Relaxed structures from a DFT study of these cases:
- an O vacancy near the interface of amorphous Al2O3 on amorphous InGaZn4O7
- an O vacancy with added N near the interface of amorphous Al2O3 on amorphous InGaZn4O7

They can include metastable forms and reference structures, such as a clean host or a free molecule. Learned potentials proposed many of the starting structures, and made any amorphous part.

A periodic cell (Al52Ga11In11NO154Zn44, net moment 1 μB), relaxed in r2SCAN:
273
Lattice="11 0 0 0 11 0 0 0 25.5228" pbc="T T T"
Al 3.632 1.337 0.051
Zn 3.568 4.378 0.059
Zn 0.557 1.302 0.214
O 5.522 3.88 0.179
O 8.567 7.741 0.174
Al 10.69 4.557 0.352
Zn 2.252 6.959 0.388
Zn 10.521 7.892 0.438
Zn 5.093 8.626 0.38
Ga 6.654 0.492 0.514
O 7.016 9.722 0.579
In 7.568 5.804 0.671
O 3.215 8.831 0.799
Zn 8.619 2.3 1.427
O 2.988 5.585 1.448
O 6.009 7.187 1.432
O 3.954 1.863 1.707
O 10.419 1.541 1.835
O 6.875 1.359 2.122
O 7.753 3.973 2.07
O 10.848 4.456 2.142
O 0.867 7.593 2.079
In 7.74 8.44 2.123
In 5.693 3.184 2.283
Zn 4.458 6.51 2.387
Zn 1.344 5.69 2.581
O 8.692 6.588 2.565
Zn 2.351 8.888 2.637
Zn 10.714 10.88 2.806
Ga 3.036 0.94 3.046
O 9.527 9.35 2.956
O 1.663 10.67 3.022
Zn 0.324 2.763 3.168
O 4.86 4.865 3.328
Zn 10.471 7.664 3.514
In 8.933 4.807 3.644
O 3.782 7.892 3.625
O 6.936 9.568 3.655
Zn 6.305 0.605 3.838
O 2.152 2.424 3.797
O 4.398 10.966 3.8
O 5.466 2.493 4.388
O 1.934 5.457 4.444
Zn 5.235 8.962 4.441
Ga 8.634 10.003 4.605
O 10.184 3.352 4.706
In 3.406 3.839 4.672
O 10.263 0.153 4.788
Zn 5.715 5.757 4.835
O 0.911 8.356 4.821
O 9.941 6.291 5.037
Zn 2.592 7.29 5.081
Zn 0.993 10.3 5.243
O 7.543 5.014 5.267
O 7.648 0.426 5.352
O 6.334 7.389 5.57
Zn 4.294 0.567 5.663
In 0.364 4.815 5.75
O 8.904 8.629 5.805
Zn 9.41 1.58 5.893
Ga 8.108 6.849 5.91
O 2.445 0.259 6.137
O 4.633 4.662 6.094
In 6.436 3.243 6.176
O 4.996 9.766 6.207
O 1.838 3.586 6.635
In 10.744 7.931 6.583
O 3.25 7.724 6.836
Zn 6.604 10.803 6.894
O 5.383 1.466 7.031
Zn 1.515 1.655 6.98
O 8.178 2.464 7.134
Zn 5.344 8.146 7.237
O 0.568 6.161 7.424
O 0.785 9.517 7.368
Zn 2.877 9.629 7.36
O 10.692 1.507 7.539
O 8.723 6.866 7.721
Zn 4.663 5.116 7.98
O 6.231 4.035 8.204
Zn 2.343 6.784 8.223
O 6.69 9.594 8.391
Zn 9.692 2.876 8.514
Ga 1.975 3.821 8.508
O 5.576 6.755 8.537
Zn 0.022 10.844 8.535
Zn 4.232 1.222 8.57
O 2.516 2.079 8.823
Zn 6.974 2.353 8.788
Zn 7.27 5.605 8.879
Zn 10.235 5.737 8.936
O 3.822 10.334 8.947
O 3.1 5.113 9.116
In 8.278 8.478 9.094
O 8.794 4.474 9.318
O 0.386 3.995 9.386
O 9.458 10.127 9.553
O 5.668 1.396 9.935
O 2.353 7.685 9.867
O 8.546 2.052 10.063
Zn 5.647 10.216 10.051
O 10.434 7.17 10.23
O 1.097 10.924 10.158
O 7.5 7.076 10.41
Zn 5.481 7.272 10.397
Ga 8.507 0.339 10.699
In 2.789 9.582 10.663
In 2.099 1.642 10.913
Ga 8.427 3.717 11.089
Ga 1.072 7.202 11.063
Zn 3.461 5.041 11.247
O 4.715 8.848 11.241
Zn 10.706 9.851 11.234
O 3.643 3.108 11.333
O 6.611 3.982 11.284
Zn 0.378 4.373 11.342
O 7.15 10.329 11.282
Ga 5.414 2.515 11.386
Zn 8.955 6.97 11.725
O 9.609 4.995 11.802
O 4.904 6.135 11.933
O 1.155 8.781 12.012
O 3.034 0.161 12.082
O 9.733 0.326 12.06
O 0.689 2.628 12.109
O 1.677 5.705 12.055
O 9.377 8.701 12.571
Zn 6.427 5.313 12.788
Ga 10.188 1.825 12.943
O 8.624 2.788 12.915
Zn 4.714 7.85 12.974
Zn 7.698 9.6 12.986
N 5.712 2.022 13.196
O 8.024 6.313 13.566
Zn 10.993 8.611 13.607
Zn 9.542 5.185 13.769
Al 2.921 10.994 13.796
O 3 7.408 13.884
Al 1.963 5.954 14.003
Zn 1.437 2.831 14.147
Zn 4.22 2.816 14.128
O 6.329 8.358 14.068
Ga 7.254 2.563 14.165
O 2.832 4.342 14.2
O 0.263 6.82 14.218
O 0.052 1.332 14.421
O 6.458 4.238 14.411
O 4.122 9.836 14.447
O 2.85 1.509 14.545
O 10.805 4.057 14.48
O 7.224 10.654 14.591
O 1.54 9.91 14.652
Al 7.563 7.355 14.956
Al 2.889 8.679 15.05
Al 5.761 9.821 15.223
Al 0.397 0.097 15.544
O 7.911 1.912 15.79
O 9.023 7.893 15.824
Al 8.172 0.189 15.945
O 1.766 5.893 15.932
O 9.776 10.427 15.892
Al 5.952 4.824 16.038
O 4.37 5.694 16.048
Al 0.201 6.755 16.005
O 4.633 3.218 16.092
Al 3.038 4.405 16.122
Al 10.899 3.966 16.21
O 6.835 6.428 16.246
O 1.558 3.267 16.311
O 5.35 0.188 16.535
O 10.132 5.554 16.706
O 3.163 8.272 16.691
O 6.267 8.898 16.677
Al 9.755 8.997 16.941
O 7.42 4.202 17.021
O 0.397 8.278 16.952
O 0.891 0.552 17.084
Al 4.877 1.794 17.105
O 9.919 3.005 17.25
Al 1.653 1.997 17.538
Al 8.034 2.592 17.503
Al 3.546 6.451 17.473
Al 8.576 5.399 17.6
O 7.779 10.931 17.685
Al 6.427 7.472 17.798
O 3.321 1.533 17.941
O 3.119 4.689 17.943
Al 1.902 8.594 17.928
Al 6.093 10.237 17.946
O 6.21 2.339 18.197
O 5.036 6.576 18.489
O 7.778 6.615 18.613
O 2.385 7.105 18.66
O 9.537 9.411 18.657
O 2.257 10.026 18.837
O 8.852 1.869 19.018
O 1.131 2.913 18.956
Al 10.232 3.083 19.107
O 9.165 4.565 19.149
O 6.025 8.832 19.088
Al 8.968 0.115 19.21
O 5.118 0.134 19.307
Al 3.359 0.342 19.25
Al 2.526 4.151 19.496
Al 5.768 3.082 19.717
O 3.968 3.082 20.118
O 6.463 4.676 20.084
O 1.145 5.258 20.092
Al 5.205 5.913 20.113
O 0.755 8.405 20.097
Al 10.021 8.485 20.066
Al 8.181 5.622 20.189
O 10.701 0.236 20.268
Al 2.041 6.909 20.369
Al 1.205 10.139 20.422
O 9.375 6.97 20.49
O 7.792 10.805 20.546
Al 5.066 8.625 20.567
O 3.58 5.555 20.664
Al 6.132 0.322 20.835
O 2.477 0.407 20.794
O 10.533 3.01 20.951
O 3.332 8.308 20.983
O 5.942 2.045 21.144
O 5.876 7.145 21.208
Al 0.572 4.335 21.445
O 9.543 9.173 21.646
Al 10.758 1.411 21.672
O 5.319 9.976 21.653
Al 4.301 2.604 21.853
O 2.188 3.744 22.065
O 8.367 5.548 22.053
O 1.837 6.63 22.161
Al 9.046 7.289 22.208
Al 8.426 10.473 22.227
O 0.98 10.035 22.356
O 9.25 1.116 22.53
Al 3.295 5.308 22.532
Al 2.373 0.299 22.586
O 3.987 1.127 22.777
O 4.73 4.061 22.824
Al 2.99 8.054 22.762
O 1.082 1.586 22.941
O 6.86 0.298 23.008
O 10.786 4.8 22.978
O 7.645 7.935 23.013
Al 5.988 7.206 23.097
O 4.223 6.806 23.175
O 10.451 7.483 23.295
O 7.559 3.361 23.405
Al 8.958 4.567 23.356
Al 10.638 9.299 23.383
Al 5.091 10.555 23.385
O 3.276 9.83 23.497
Al 7.915 1.642 23.559
Al 0.828 6.338 23.678
Al 1.658 3.236 23.786
O 8.988 9.936 23.899
Al 6.049 4.202 24.014
O 2.285 5.073 24.106
O 5.763 8.854 24.099
O 6.548 5.865 24.221
O 1.954 7.851 24.244
Al 7.716 8.885 24.559
O 3.043 2.722 24.759
Al 2.137 9.557 25.024
O 5.06 0.401 25.09
O 0.407 3.135 25.116
O 9.077 4.71 25.14
O 0.313 9.533 25.095
O 8.032 1.464 25.286
O 0.346 6.127 25.439
O 2.189 0.309 25.512

A periodic cell (Al52Ga11In11NO154Zn44, charge +4, net moment 1 μB), relaxed in r2SCAN:
273
Lattice="11 0 0 0 11 0 0 0 25.5228" pbc="T T T"
O 2.158 0.316 0.025
Al 3.624 1.357 0.03
Zn 3.536 4.393 0.017
O 5.491 3.905 0.166
O 8.549 7.73 0.18
Zn 0.617 1.437 0.266
Al 10.673 4.56 0.363
Zn 2.212 6.96 0.417
Zn 5.134 8.606 0.406
Ga 6.659 0.501 0.507
Zn 10.464 7.763 0.472
O 7.052 9.736 0.595
In 7.532 5.808 0.658
O 3.243 8.811 0.804
Zn 8.587 2.342 1.412
O 2.984 5.58 1.447
O 6.018 7.185 1.494
O 3.911 1.887 1.691
O 10.411 1.592 1.835
O 6.85 1.38 2.112
O 7.713 4.015 2.066
O 0.869 7.586 2.099
In 7.744 8.454 2.147
In 5.648 3.203 2.241
O 10.843 4.462 2.158
Zn 4.441 6.494 2.405
Zn 1.363 5.666 2.604
O 8.757 6.629 2.576
Zn 2.364 8.902 2.621
Zn 10.631 10.927 2.773
Ga 3.025 0.966 3.032
O 9.518 9.37 3.003
O 1.624 10.685 3.004
Zn 0.307 2.778 3.21
O 4.802 4.857 3.385
Zn 10.459 7.669 3.517
In 8.918 4.831 3.63
O 3.76 7.891 3.636
O 6.939 9.586 3.696
Zn 6.246 0.562 3.783
O 2.128 2.406 3.845
O 4.327 10.931 3.812
O 5.381 2.442 4.291
Zn 5.249 8.906 4.431
O 1.927 5.462 4.491
Ga 8.634 10.039 4.649
O 10.15 3.376 4.738
In 3.384 3.823 4.732
O 10.252 0.2 4.796
Zn 5.721 5.708 4.846
O 0.892 8.422 4.873
Zn 1.043 10.387 5.005
O 9.883 6.349 5.085
Zn 2.561 7.313 5.079
O 7.524 4.956 5.256
O 7.644 0.512 5.356
O 6.309 7.337 5.593
Zn 4.2 0.429 5.693
In 0.319 4.854 5.766
Zn 9.387 1.643 5.898
Ga 8.094 6.848 5.938
O 8.841 8.694 5.923
In 6.438 3.095 5.96
O 2.335 0.189 6.217
O 4.752 4.5 6.191
O 5.057 9.723 6.196
O 1.773 3.551 6.628
In 10.731 8.019 6.597
Zn 6.616 10.758 6.846
O 3.175 7.736 6.862
O 5.353 1.447 6.98
Zn 1.388 1.623 7.007
O 8.092 2.616 7.148
Zn 5.233 8.093 7.21
O 0.504 6.197 7.429
Zn 2.63 9.577 7.433
O 10.566 1.493 7.605
O 8.592 6.804 7.774
O 0.656 9.406 7.783
Zn 4.628 5.13 7.995
Zn 2.24 6.821 8.264
O 6.737 9.658 8.436
Zn 4.148 1.186 8.475
Ga 1.896 3.831 8.481
Zn 9.642 2.891 8.61
O 5.498 6.786 8.6
Zn 6.96 2.254 8.66
Zn 10.84 10.887 8.718
O 2.492 2.112 8.856
Zn 10.124 5.746 8.889
O 3.73 10.293 8.909
O 5.879 3.971 8.971
O 3.009 5.133 9.092
Zn 7.157 5.658 9.05
In 8.33 8.475 9.069
O 0.291 4.013 9.347
O 8.671 4.484 9.382
O 9.22 10.207 9.816
Zn 5.556 10.264 9.829
O 5.606 1.422 9.855
O 2.414 7.649 9.964
O 8.444 2.048 10.155
O 10.348 7.218 10.155
O 0.949 0.07 10.332
O 7.421 7.194 10.466
Zn 5.428 7.437 10.453
Ga 5.327 3.152 10.577
In 2.594 9.647 10.632
Ga 8.19 0.4 10.923
In 2.171 1.731 10.946
Ga 0.968 7.26 11.035
Ga 8.426 3.731 11.163
Zn 3.334 5.278 11.167
Zn 0.347 4.421 11.292
O 3.696 3.318 11.413
O 4.646 9.029 11.414
Zn 10.553 9.94 11.389
O 6.652 3.885 11.633
O 6.673 10.556 11.645
O 3.389 0.284 11.738
Zn 8.914 6.973 11.709
O 9.608 5.069 11.814
O 4.918 6.17 11.909
O 1.605 5.778 12.047
O 1.042 8.827 11.977
O 0.681 2.68 12.069
O 9.428 0.285 12.306
Al 4.847 10.601 12.441
O 9.351 8.627 12.645
Zn 6.469 5.412 12.826
Ga 10.251 1.775 12.946
O 8.755 2.849 12.951
Zn 4.776 7.713 13.131
Zn 7.811 9.631 13.141
N 5.297 1.468 13.215
O 6.511 1.524 13.382
O 8.025 6.241 13.668
Zn 10.979 8.584 13.714
Zn 9.758 5.398 13.776
O 2.996 7.531 13.836
Zn 4.392 3.2 13.882
Al 2.031 6.059 14.031
Zn 1.331 3.015 14.103
O 2.771 4.346 14.127
O 6.368 8.31 14.099
O 4.358 9.954 14.097
O 0.365 1.32 14.286
Ga 7.601 2.874 14.349
O 0.298 6.721 14.295
O 6.258 4.127 14.448
O 10.641 3.965 14.564
O 1.252 9.715 14.664
O 7.234 10.565 14.717
Al 2.882 9.046 14.767
Al 7.648 7.401 14.993
Al 5.739 9.76 15.313
Al 0.432 0.058 15.473
O 7.971 1.909 15.84
O 4.203 2.809 15.806
O 9.12 7.914 15.813
O 9.79 10.495 15.928
Al 8.171 0.174 16.025
O 1.972 5.936 15.974
Al 3.044 4.232 16.114
Al 6.127 4.946 16.072
O 4.446 5.439 16.075
Al 0.372 6.739 16.116
O 6.846 6.51 16.242
O 1.514 3.214 16.274
Al 10.856 3.907 16.275
O 3.288 8.697 16.41
O 5.307 0.112 16.562
O 6.381 8.898 16.732
O 10.277 5.543 16.802
O 7.575 4.237 16.924
Al 9.861 9.02 16.939
O 1.011 0.516 16.983
Al 4.792 1.722 17.042
O 0.481 8.277 16.994
O 9.909 2.947 17.32
Al 3.572 6.23 17.485
Al 1.653 1.966 17.567
Al 8.028 2.582 17.558
Al 8.711 5.399 17.673
Al 2.112 8.719 17.7
O 7.751 -0.001 17.751
Al 6.452 7.475 17.837
O 3.316 1.537 18.006
O 3.117 4.544 17.952
Al 6.1 10.225 17.988
O 6.129 2.461 18.058
O 5.084 6.473 18.436
O 2.507 7.203 18.508
O 7.802 6.586 18.608
O 9.545 9.42 18.65
O 2.295 10.022 18.835
O 1.109 2.887 18.971
O 8.79 1.883 19.102
O 5.983 8.798 19.103
Al 8.967 0.112 19.248
Al 10.22 3.046 19.16
O 9.184 4.55 19.199
O 5.166 0.158 19.323
Al 3.395 0.328 19.277
Al 2.522 4.099 19.552
Al 5.753 3.062 19.68
O 1.147 5.298 20.017
Al 10.034 8.464 20.049
O 6.469 4.65 20.073
Al 5.215 5.891 20.106
O 0.76 8.371 20.112
O 3.982 3.068 20.157
Al 8.159 5.602 20.213
O 10.722 0.239 20.274
Al 2.037 6.962 20.253
Al 1.238 10.107 20.385
O 9.345 6.97 20.495
O 3.568 5.573 20.617
Al 5.057 8.621 20.589
O 7.809 10.756 20.581
O 2.494 0.394 20.793
Al 6.162 0.306 20.86
O 3.316 8.336 20.927
O 10.527 3.029 20.975
O 5.996 2.041 21.124
O 5.853 7.126 21.22
Al 0.533 4.407 21.393
Al 10.766 1.424 21.67
O 9.589 9.172 21.651
O 5.323 9.968 21.674
Al 4.385 2.594 21.863
O 2.134 3.806 22.01
O 8.33 5.552 22.072
O 1.815 6.662 22.12
Al 9.014 7.273 22.205
O 1.065 9.953 22.34
Al 8.458 10.461 22.254
O 9.264 1.113 22.54
Al 3.266 5.346 22.484
Al 2.399 0.305 22.562
Al 2.918 8.117 22.675
O 4.021 1.129 22.782
O 4.713 4.091 22.81
O 1.103 1.571 22.921
O 6.891 0.274 23.042
O 10.764 4.81 22.957
O 7.637 7.992 22.996
Al 5.964 7.251 23.107
O 4.162 6.89 23.156
O 10.43 7.434 23.283
Al 10.662 9.226 23.259
O 7.542 3.371 23.418
Al 8.947 4.566 23.358
Al 5.117 10.552 23.404
O 3.298 9.839 23.512
Al 7.925 1.654 23.559
Al 0.797 6.287 23.638
Al 1.642 3.247 23.722
O 9.087 9.912 23.93
Al 6.033 4.231 24.001
O 2.278 5.099 24.07
O 5.774 8.866 24.133
O 6.503 5.905 24.224
O 1.914 7.866 24.25
Al 7.745 8.905 24.566
O 3.006 2.726 24.732
O 0.439 9.296 25.006
Al 2.264 9.6 25.037
O 5.05 0.4 25.107
O 0.396 3.179 25.074
O 9.065 4.729 25.146
O 8.042 1.469 25.288
O 0.361 6.109 25.43

A periodic cell (Al52Ga11In11NO154Zn44, charge +2, net moment 1 μB), relaxed in r2SCAN:
273
Lattice="11 0 0 0 11 0 0 0 25.5228" pbc="T T T"
Al 3.626 1.33 0.022
Zn 3.555 4.352 0.044
Zn 0.565 1.325 0.166
O 5.501 3.864 0.172
O 8.572 7.744 0.198
Zn 2.337 6.884 0.272
Al 10.7 4.569 0.357
Zn 10.54 7.876 0.447
Zn 5.095 8.62 0.389
Ga 6.658 0.493 0.499
O 7.019 9.724 0.593
In 7.571 5.826 0.672
O 3.204 8.792 0.777
Zn 8.6 2.333 1.392
O 2.993 5.573 1.449
O 6 7.193 1.473
O 3.923 1.867 1.685
O 10.412 1.576 1.803
O 6.859 1.364 2.107
O 7.723 3.994 2.065
O 0.828 7.6 2.147
In 7.731 8.456 2.137
In 5.663 3.192 2.24
O 10.841 4.471 2.159
Zn 4.444 6.501 2.405
Zn 1.348 5.716 2.568
O 8.679 6.612 2.603
Zn 2.341 8.877 2.574
Zn 10.637 10.9 2.714
Ga 3.015 0.956 3.016
O 9.502 9.37 2.993
O 1.621 10.671 2.999
Zn 0.304 2.772 3.168
O 4.809 4.856 3.38
Zn 10.435 7.673 3.54
In 8.909 4.816 3.635
O 3.748 7.894 3.634
O 6.922 9.591 3.688
Zn 6.234 0.563 3.78
O 2.125 2.405 3.825
O 4.318 10.938 3.817
O 5.396 2.444 4.284
Zn 5.236 8.907 4.426
O 1.925 5.473 4.472
Ga 8.629 10.055 4.624
O 10.153 3.367 4.726
In 3.372 3.832 4.711
O 10.244 0.211 4.765
Zn 5.72 5.703 4.848
O 0.865 8.421 4.915
Zn 1.022 10.382 4.987
O 9.871 6.339 5.076
Zn 2.541 7.333 5.079
O 7.519 4.948 5.272
O 7.639 0.515 5.354
O 6.298 7.331 5.606
Zn 4.18 0.416 5.699
In 0.322 4.86 5.745
Zn 9.388 1.648 5.882
Ga 8.088 6.858 5.936
O 8.832 8.697 5.876
In 6.427 3.089 5.972
O 2.313 0.175 6.211
O 4.738 4.495 6.183
O 5.059 9.723 6.189
O 1.765 3.55 6.606
In 10.692 8.018 6.63
Zn 6.614 10.753 6.844
O 3.172 7.755 6.864
O 5.342 1.438 6.972
Zn 1.384 1.619 7.004
O 8.088 2.606 7.149
Zn 5.238 8.105 7.23
O 0.503 6.191 7.421
Zn 2.598 9.583 7.45
O 10.555 1.499 7.594
O 8.649 6.867 7.759
O 0.626 9.41 7.802
Zn 4.632 5.124 7.993
Zn 2.232 6.833 8.257
O 6.716 9.623 8.419
Zn 4.158 1.183 8.486
Ga 1.901 3.832 8.461
Zn 9.643 2.902 8.606
O 5.497 6.78 8.616
Zn 6.973 2.259 8.675
Zn 10.807 10.9 8.723
O 2.479 2.098 8.805
Zn 10.123 5.764 8.888
O 3.724 10.294 8.916
O 5.873 3.951 8.96
O 2.997 5.153 9.053
Zn 7.128 5.641 9.111
In 8.336 8.494 9.106
O 0.298 4.009 9.338
O 8.677 4.504 9.36
O 9.195 10.251 9.832
O 5.622 1.409 9.856
Zn 5.564 10.242 9.851
O 2.395 7.657 9.965
O 10.336 7.25 10.143
O 8.448 2.079 10.179
O 0.933 0.082 10.318
O 7.415 7.199 10.476
Zn 5.422 7.461 10.472
Ga 5.34 3.132 10.604
In 2.583 9.652 10.647
In 2.166 1.74 10.914
Ga 8.159 0.446 10.982
Ga 0.949 7.271 11.041
Ga 8.446 3.764 11.172
Zn 3.338 5.29 11.153
O 3.646 3.339 11.263
Zn 0.369 4.425 11.284
O 4.621 9.062 11.432
Zn 10.536 9.984 11.403
O 6.667 3.993 11.562
O 6.693 10.48 11.597
Zn 8.903 6.996 11.735
O 3.306 0.278 11.78
O 9.638 5.114 11.777
O 4.902 6.196 11.915
O 1.608 5.785 12.044
O 1.017 8.841 11.976
O 0.7 2.693 12.065
O 9.434 0.344 12.329
Al 4.814 10.694 12.489
O 9.334 8.665 12.641
Zn 6.427 5.408 12.869
Ga 10.265 1.829 12.962
O 8.836 2.986 12.997
N 5.301 1.461 13.117
O 6.628 1.609 13.093
Zn 4.747 7.753 13.128
Zn 7.757 9.621 13.135
O 8.035 6.246 13.655
Zn 10.961 8.587 13.714
Zn 9.725 5.327 13.761
O 2.977 7.512 13.848
Zn 4.435 3.032 13.94
Al 2.02 6.029 14.03
Zn 1.404 2.996 14.095
O 2.835 4.322 14.129
O 6.363 8.294 14.101
O 4.332 9.923 14.119
O 0.379 1.339 14.295
Ga 7.508 2.756 14.251
O 0.291 6.738 14.282
O 6.269 4.122 14.453
O 10.782 4.034 14.555
O 1.242 9.713 14.672
O 7.214 10.557 14.722
Al 2.864 9.022 14.784
Al 7.652 7.396 14.989
Al 5.726 9.761 15.319
Al 0.432 0.066 15.472
O 7.962 1.911 15.82
O 9.118 7.935 15.805
O 4.246 2.832 15.877
O 9.79 10.51 15.932
Al 8.16 0.177 16.014
O 1.948 5.906 15.962
Al 3.07 4.241 16.115
Al 6.134 4.931 16.068
O 4.458 5.468 16.088
Al 0.359 6.742 16.093
O 6.877 6.494 16.248
O 1.552 3.199 16.284
Al 10.906 3.927 16.272
O 3.263 8.665 16.43
O 5.297 0.098 16.585
O 6.354 8.882 16.737
O 10.268 5.551 16.794
Al 9.861 9.029 16.939
O 1.024 0.506 16.982
O 7.557 4.235 16.965
O 0.473 8.268 17.003
Al 4.806 1.709 17.083
O 9.928 2.97 17.299
Al 8.043 2.584 17.535
Al 3.588 6.241 17.503
Al 1.669 1.954 17.571
Al 8.712 5.39 17.677
Al 2.096 8.71 17.725
O 7.754 10.978 17.743
Al 6.465 7.467 17.843
O 3.32 1.515 18.031
O 3.128 4.556 17.958
Al 6.101 10.214 18.003
O 6.149 2.43 18.083
O 5.097 6.475 18.451
O 2.508 7.197 18.53
O 7.821 6.59 18.62
O 9.556 9.415 18.654
O 2.285 10.013 18.861
O 1.12 2.881 18.968
O 8.817 1.88 19.07
O 6 8.79 19.113
Al 8.973 0.111 19.24
Al 10.239 3.05 19.157
O 9.201 4.549 19.204
O 5.163 0.144 19.347
Al 3.392 0.311 19.308
Al 2.536 4.101 19.555
Al 5.765 3.056 19.689
O 1.159 5.284 20.021
O 6.487 4.641 20.075
Al 5.233 5.879 20.115
O 0.769 8.375 20.149
Al 10.041 8.466 20.062
O 3.987 3.054 20.156
Al 8.184 5.605 20.225
O 10.714 0.245 20.265
Al 2.049 6.954 20.28
Al 1.217 10.114 20.422
O 9.386 6.954 20.503
O 3.59 5.545 20.618
Al 5.07 8.6 20.598
O 7.805 10.77 20.563
O 2.481 0.385 20.821
Al 6.164 0.306 20.897
O 10.552 3.026 20.98
O 3.336 8.298 20.959
O 5.997 2.045 21.131
O 5.889 7.113 21.211
Al 0.554 4.412 21.415
O 9.555 9.161 21.649
Al 10.781 1.416 21.682
O 5.324 9.947 21.675
Al 4.38 2.583 21.867
O 2.154 3.795 22.029
O 8.35 5.557 22.075
O 1.836 6.616 22.118
Al 9.045 7.3 22.213
Al 8.45 10.463 22.235
O 0.975 10.044 22.38
O 9.265 1.112 22.53
Al 3.286 5.317 22.497
Al 2.381 0.297 22.599
Al 2.974 8.049 22.73
O 4.017 1.115 22.778
O 4.734 4.064 22.819
O 1.102 1.597 22.948
O 6.861 0.302 22.986
O 10.778 4.833 22.971
O 7.642 7.937 23.023
Al 5.987 7.204 23.106
O 4.217 6.814 23.157
O 10.438 7.486 23.317
O 7.562 3.37 23.416
Al 8.962 4.577 23.367
Al 10.642 9.296 23.396
Al 5.088 10.533 23.397
Al 7.92 1.648 23.541
O 3.279 9.822 23.495
Al 0.818 6.347 23.652
Al 1.654 3.252 23.75
O 8.99 9.935 23.909
Al 6.049 4.208 24.015
O 2.299 5.088 24.097
O 5.768 8.849 24.118
O 6.531 5.873 24.249
O 1.938 7.853 24.207
Al 7.722 8.881 24.57
O 3.033 2.713 24.727
Al 2.13 9.545 25.01
O 5.059 0.388 25.094
O 0.413 3.16 25.1
O 0.311 9.521 25.118
O 9.084 4.722 25.154
O 8.031 1.463 25.27
O 0.377 6.133 25.447
O 2.186 0.297 25.51
